Relaxed surfaces of Sb2Fe4O9 (Pbam)

Miller indices refer to the conventional cell with roughly a = 7.8 Å, b = 8.3 Å, c = 6.0 Å. A slab's termination, or an adsorbate's site, needn't be the most stable one. Unless it was free, the lattice is the bulk crystal's, which may come from another functional.

A (100) slab with H added as an adsorbate (16 Fe, 1 H, 36 O and 8 Sb atoms, net moment 1 μB), relaxed in r2SCAN with the first 42 atoms held:
61
Lattice="8.2611 0 0 0 11.9479 0 0 0 23.3653" pbc="T T F"
Sb 5.359 0 5.945
Sb 5.359 5.974 5.945
O 3.718 0 7.037
O 3.718 5.974 7.037
O 5.98 1.446 7.085
O 5.98 4.528 7.085
O 5.981 7.419 7.085
O 5.981 10.503 7.085
O 3.31 2.987 7.384
O 3.309 8.961 7.386
Fe 6.583 2.987 7.92
Fe 6.583 8.961 7.921
Fe 3.967 1.523 8.292
Fe 3.967 4.451 8.292
Fe 3.967 7.496 8.292
Fe 3.967 10.426 8.292
O 8.136 2.987 8.77
O 8.137 8.961 8.77
O 5.157 2.987 9.283
O 5.157 8.961 9.283
O 4.82 0 9.501
O 4.82 5.974 9.501
O 2.471 1.433 9.567
O 2.471 4.541 9.567
O 2.471 7.407 9.567
O 2.471 10.515 9.567
Fe 1.377 2.987 9.726
Fe 1.378 8.961 9.725
Sb 6.788 0.001 9.908
Sb 6.788 5.973 9.908
Sb 2.658 0.001 10.958
Sb 2.658 5.973 10.958
Fe 5.508 2.987 11.139
Fe 5.509 8.961 11.14
O 6.601 1.433 11.299
O 6.601 4.541 11.299
O 6.601 7.407 11.298
O 6.601 10.515 11.298
O 0.69 0 11.364
O 0.69 5.974 11.364
O 1.027 2.987 11.582
O 1.027 8.961 11.582
O 4.003 8.961 12.091
O 4.062 2.987 12.183
Fe 8.139 1.535 12.526
Fe 8.138 4.44 12.527
Fe 8.093 7.488 12.579
Fe 8.093 10.434 12.579
Fe 2.461 2.987 12.94
Fe 2.448 8.961 12.942
O 7.449 8.961 13.484
O 7.349 2.987 13.622
O 1.796 1.474 13.784
O 1.795 4.5 13.784
O 7.836 5.987 13.849
O 1.87 7.406 13.774
O 1.87 10.516 13.774
O 7.836 11.935 13.848
H 6.552 2.987 14.154
Sb 1.212 5.979 14.918
Sb 1.213 11.944 14.918

A (100) slab (16 Fe, 36 O and 8 Sb atoms), relaxed in r2SCAN with the first 42 atoms held:
60
Lattice="8.2611 0 0 0 11.9479 0 0 0 23.3653" pbc="T T F"
Sb 5.359 0 5.945
Sb 5.359 5.974 5.945
O 3.718 0 7.037
O 3.718 5.974 7.037
O 5.98 1.446 7.085
O 5.98 4.528 7.085
O 5.981 7.419 7.085
O 5.981 10.503 7.085
O 3.31 2.987 7.384
O 3.309 8.961 7.386
Fe 6.583 2.987 7.92
Fe 6.583 8.961 7.921
Fe 3.967 1.523 8.292
Fe 3.967 4.451 8.292
Fe 3.967 7.496 8.292
Fe 3.967 10.426 8.292
O 8.136 2.987 8.77
O 8.137 8.961 8.77
O 5.157 2.987 9.283
O 5.157 8.961 9.283
O 4.82 0 9.501
O 4.82 5.974 9.501
O 2.471 1.433 9.567
O 2.471 4.541 9.567
O 2.471 7.407 9.567
O 2.471 10.515 9.567
Fe 1.377 2.987 9.726
Fe 1.378 8.961 9.725
Sb 6.788 0.001 9.908
Sb 6.788 5.973 9.908
Sb 2.658 0.001 10.958
Sb 2.658 5.973 10.958
Fe 5.508 2.987 11.139
Fe 5.509 8.961 11.14
O 6.601 1.433 11.299
O 6.601 4.541 11.299
O 6.601 7.407 11.298
O 6.601 10.515 11.298
O 0.69 0 11.364
O 0.69 5.974 11.364
O 1.027 2.987 11.582
O 1.027 8.961 11.582
O 4.007 2.987 12.096
O 4.006 8.961 12.095
Fe 8.098 1.523 12.574
Fe 8.097 4.451 12.575
Fe 8.098 7.496 12.572
Fe 8.098 10.426 12.572
Fe 2.452 2.987 12.944
Fe 2.453 8.961 12.945
O 7.44 2.987 13.482
O 7.443 8.961 13.481
O 7.85 -0.001 13.828
O 1.848 1.446 13.78
O 1.848 4.528 13.78
O 7.849 5.975 13.828
O 1.854 7.417 13.779
O 1.855 10.505 13.779
Sb 1.229 0 14.92
Sb 1.229 5.974 14.92

A (100) slab (16 Fe, 36 O and 8 Sb atoms), relaxed in HSE06+D4 with the first 42 atoms held:
60
Lattice="8.2611 0 0 0 11.9479 0 0 0 23.3653" pbc="T T F"
Sb 5.359 0 5.945
Sb 5.359 5.974 5.945
O 3.718 0 7.037
O 3.718 5.974 7.037
O 5.98 1.446 7.085
O 5.98 4.528 7.085
O 5.981 7.419 7.085
O 5.981 10.503 7.085
O 3.31 2.987 7.384
O 3.309 8.961 7.386
Fe 6.583 2.987 7.92
Fe 6.583 8.961 7.921
Fe 3.967 1.523 8.292
Fe 3.967 4.451 8.292
Fe 3.967 7.496 8.292
Fe 3.967 10.426 8.292
O 8.136 2.987 8.77
O 8.137 8.961 8.77
O 5.157 2.987 9.283
O 5.157 8.961 9.283
O 4.82 0 9.501
O 4.82 5.974 9.501
O 2.471 1.433 9.567
O 2.471 4.541 9.567
O 2.471 7.407 9.567
O 2.471 10.515 9.567
Fe 1.377 2.987 9.726
Fe 1.378 8.961 9.725
Sb 6.788 0.001 9.908
Sb 6.788 5.973 9.908
Sb 2.658 0.001 10.958
Sb 2.658 5.973 10.958
Fe 5.508 2.987 11.139
Fe 5.509 8.961 11.14
O 6.601 1.433 11.299
O 6.601 4.541 11.299
O 6.601 7.407 11.298
O 6.601 10.515 11.298
O 0.69 0 11.364
O 0.69 5.974 11.364
O 1.027 2.987 11.582
O 1.027 8.961 11.582
O 4.004 2.987 12.087
O 4.005 8.961 12.088
Fe 8.1 1.527 12.566
Fe 8.1 4.447 12.566
Fe 8.1 7.501 12.566
Fe 8.1 10.421 12.566
Fe 2.454 2.987 12.936
Fe 2.455 8.961 12.935
O 7.445 2.987 13.467
O 7.445 8.961 13.465
O 7.849 0 13.82
O 1.843 1.442 13.751
O 1.843 4.532 13.751
O 7.849 5.974 13.82
O 1.843 7.416 13.751
O 1.843 10.506 13.751
Sb 1.228 0 14.886
Sb 1.228 5.974 14.886

A (100) slab with H added as an adsorbate (16 Fe, 1 H, 36 O and 8 Sb atoms, net moment 1 μB), relaxed in HSE06+D4 with the first 42 atoms held:
61
Lattice="8.2611 0 0 0 11.9479 0 0 0 23.3653" pbc="T T F"
Sb 5.359 0 5.945
Sb 5.359 5.974 5.945
O 3.718 0 7.037
O 3.718 5.974 7.037
O 5.98 1.446 7.085
O 5.98 4.528 7.085
O 5.981 7.419 7.085
O 5.981 10.503 7.085
O 3.31 2.987 7.384
O 3.309 8.961 7.386
Fe 6.583 2.987 7.92
Fe 6.583 8.961 7.921
Fe 3.967 1.523 8.292
Fe 3.967 4.451 8.292
Fe 3.967 7.496 8.292
Fe 3.967 10.426 8.292
O 8.136 2.987 8.77
O 8.137 8.961 8.77
O 5.157 2.987 9.283
O 5.157 8.961 9.283
O 4.82 0 9.501
O 4.82 5.974 9.501
O 2.471 1.433 9.567
O 2.471 4.541 9.567
O 2.471 7.407 9.567
O 2.471 10.515 9.567
Fe 1.377 2.987 9.726
Fe 1.378 8.961 9.725
Sb 6.788 0.001 9.908
Sb 6.788 5.973 9.908
Sb 2.658 0.001 10.958
Sb 2.658 5.973 10.958
Fe 5.508 2.987 11.139
Fe 5.509 8.961 11.14
O 6.601 1.433 11.299
O 6.601 4.541 11.299
O 6.601 7.407 11.298
O 6.601 10.515 11.298
O 0.69 0 11.364
O 0.69 5.974 11.364
O 1.027 2.987 11.582
O 1.027 8.961 11.582
O 4.002 8.961 12.081
O 4.061 2.987 12.179
Fe 8.138 1.548 12.527
Fe 8.138 4.426 12.527
Fe 8.095 7.49 12.571
Fe 8.095 10.432 12.571
Fe 2.467 2.987 12.938
Fe 2.451 8.961 12.933
O 7.461 8.961 13.47
O 7.338 2.987 13.625
O 1.876 7.4 13.746
O 1.876 10.522 13.746
O 1.799 1.477 13.769
O 1.799 4.497 13.769
O 7.844 5.99 13.844
O 7.844 11.932 13.843
H 6.549 2.987 14.162
Sb 1.221 5.981 14.886
Sb 1.222 11.942 14.886
